Relaxed structures: YZr2Ni9

One point defect at a time was put into YZr2Ni9: Ni vacancy (site 4 of 4); Y vacancy. The perfect cell has 48 atoms. Its lattice was held, and the atoms relaxed.

YZr2Ni9 (P4/mmm), relaxed in r2SCAN:
{"group": "P4/mmm", "cell": {"a": 3.748, "c": 11.249}, "sites": [["Ni", "1c", 0.5, 0.5, 0], ["Ni", "2e", 0, 0.5, 0.5], ["Ni", "2h", 0.5, 0.5, 0.3379], ["Ni", "4i", 0, 0.5, 0.1759], ["Y", "1a", 0, 0, 0], ["Zr", "2g", 0, 0, 0.3352]]}

YZr2Ni9 (P4/mmm), relaxed in PBEsol:
{"group": "P4/mmm", "cell": {"a": 3.725, "c": 11.185}, "sites": [["Ni", "1c", 0.5, 0.5, 0], ["Ni", "2e", 0, 0.5, 0.5], ["Ni", "2h", 0.5, 0.5, 0.3377], ["Ni", "4i", 0, 0.5, 0.1754], ["Y", "1a", 0, 0, 0], ["Zr", "2g", 0, 0, 0.335]]}

A neutral Ni vacancy (site 4 of 4) in YZr2Ni9 (P4/mmm), 48-atom cell, relaxed in r2SCAN:
{"group": "Imm2", "cell": {"a": 7.495, "b": 7.495, "c": 22.499}, "sites": [["Ni", "2a", 0, 0, 0.0008], ["Ni", "2a", 0, 0, 0.1625], ["Ni", "2a", 0, 0, 0.4989], ["Ni", "2a", 0, 0, 0.6607], ["Ni", "2a", 0, 0, 0.8387], ["Ni", "2b", 0, 0.5, 0.1613], ["Ni", "2b", 0, 0.5, 0.3372], ["Ni", "2b", 0, 0.5, 0.5007], ["Ni", "2b", 0, 0.5, 0.665], ["Ni", "2b", 0, 0.5, 0.8377], ["Ni", "2b", 0, 0.5, 0.9982], ["Ni", "4d", 0, 0.2491, 0.081], ["Ni", "4d", 0, 0.2491, 0.581], ["Ni", "4d", 0, 0.2537, 0.9192], ["Ni", "4d", 0, 0.2541, 0.4193], ["Ni", "4d", 0, 0.259, 0.7504], ["Ni", "4d", 0, 0.2621, 0.2463], ["Ni", "8e", 0.2448, 0.2433, 0.8382], ["Ni", "8e", 0.249, 0.2523, 0.6626], ["Ni", "8e", 0.25, 0.2518, 0.9995], ["Y", "4c", 0.2366, 0, 0.2541], ["Y", "4c", 0.2437, 0, 0.749], ["Zr", "4c", 0.243, 0, 0.4154], ["Zr", "4c", 0.248, 0.5, 0.5831], ["Zr", "4c", 0.2483, 0.5, 0.0821], ["Zr", "4c", 0.2484, 0, 0.9186]]}

A neutral Ni vacancy (site 4 of 4) in YZr2Ni9 (P4/mmm), 48-atom cell, relaxed in PBEsol:
{"group": "Imm2", "cell": {"a": 7.451, "b": 7.451, "c": 22.37}, "sites": [["Ni", "2a", 0, 0, 0.0007], ["Ni", "2a", 0, 0, 0.1627], ["Ni", "2a", 0, 0, 0.4989], ["Ni", "2a", 0, 0, 0.661], ["Ni", "2a", 0, 0, 0.8384], ["Ni", "2b", 0, 0.5, 0.1616], ["Ni", "2b", 0, 0.5, 0.337], ["Ni", "2b", 0, 0.5, 0.5006], ["Ni", "2b", 0, 0.5, 0.6652], ["Ni", "2b", 0, 0.5, 0.8374], ["Ni", "2b", 0, 0.5, 0.9981], ["Ni", "4d", 0, 0.2492, 0.5812], ["Ni", "4d", 0, 0.2492, 0.081], ["Ni", "4d", 0, 0.2538, 0.919], ["Ni", "4d", 0, 0.2541, 0.4191], ["Ni", "4d", 0, 0.2592, 0.7504], ["Ni", "4d", 0, 0.2621, 0.2467], ["Ni", "8e", 0.2456, 0.2433, 0.8379], ["Ni", "8e", 0.2491, 0.2523, 0.6629], ["Ni", "8e", 0.25, 0.2519, 0.9995], ["Y", "4c", 0.236, 0, 0.2542], ["Y", "4c", 0.2435, 0, 0.749], ["Zr", "4c", 0.2426, 0, 0.4151], ["Zr", "4c", 0.248, 0.5, 0.5831], ["Zr", "4c", 0.2482, 0.5, 0.0823], ["Zr", "4c", 0.2483, 0, 0.9185]]}

A neutral Y vacancy in YZr2Ni9 (P4/mmm), 48-atom cell, spin-polarized, relaxed in r2SCAN:
{"group": "I4/mmm", "cell": {"a": 7.495, "c": 22.499}, "sites": [["Ni", "8h", 0.225, 0.225, 0], ["Ni", "16m", 0.2494, 0.2494, 0.1682], ["Ni", "16n", 0, 0.2369, 0.0837], ["Ni", "16n", 0, 0.249, 0.4128], ["Ni", "16n", 0, 0.2531, 0.2502], ["Y", "2b", 0, 0, 0.5], ["Y", "4c", 0, 0.5, 0], ["Zr", "4e", 0, 0, 0.1688], ["Zr", "4e", 0, 0, 0.3319], ["Zr", "8g", 0, 0.5, 0.1644]]}

A neutral Y vacancy in YZr2Ni9 (P4/mmm), 48-atom cell, spin-polarized, relaxed in PBEsol:
{"group": "I4/mmm", "cell": {"a": 7.451, "c": 22.37}, "sites": [["Ni", "8h", 0.2265, 0.2265, 0], ["Ni", "16m", 0.2496, 0.2496, 0.1682], ["Ni", "16n", 0, 0.2384, 0.0841], ["Ni", "16n", 0, 0.2487, 0.413], ["Ni", "16n", 0, 0.2527, 0.2502], ["Y", "2b", 0, 0, 0.5], ["Y", "4c", 0, 0.5, 0], ["Zr", "4e", 0, 0, 0.1682], ["Zr", "4e", 0, 0, 0.332], ["Zr", "8g", 0, 0.5, 0.1643]]}
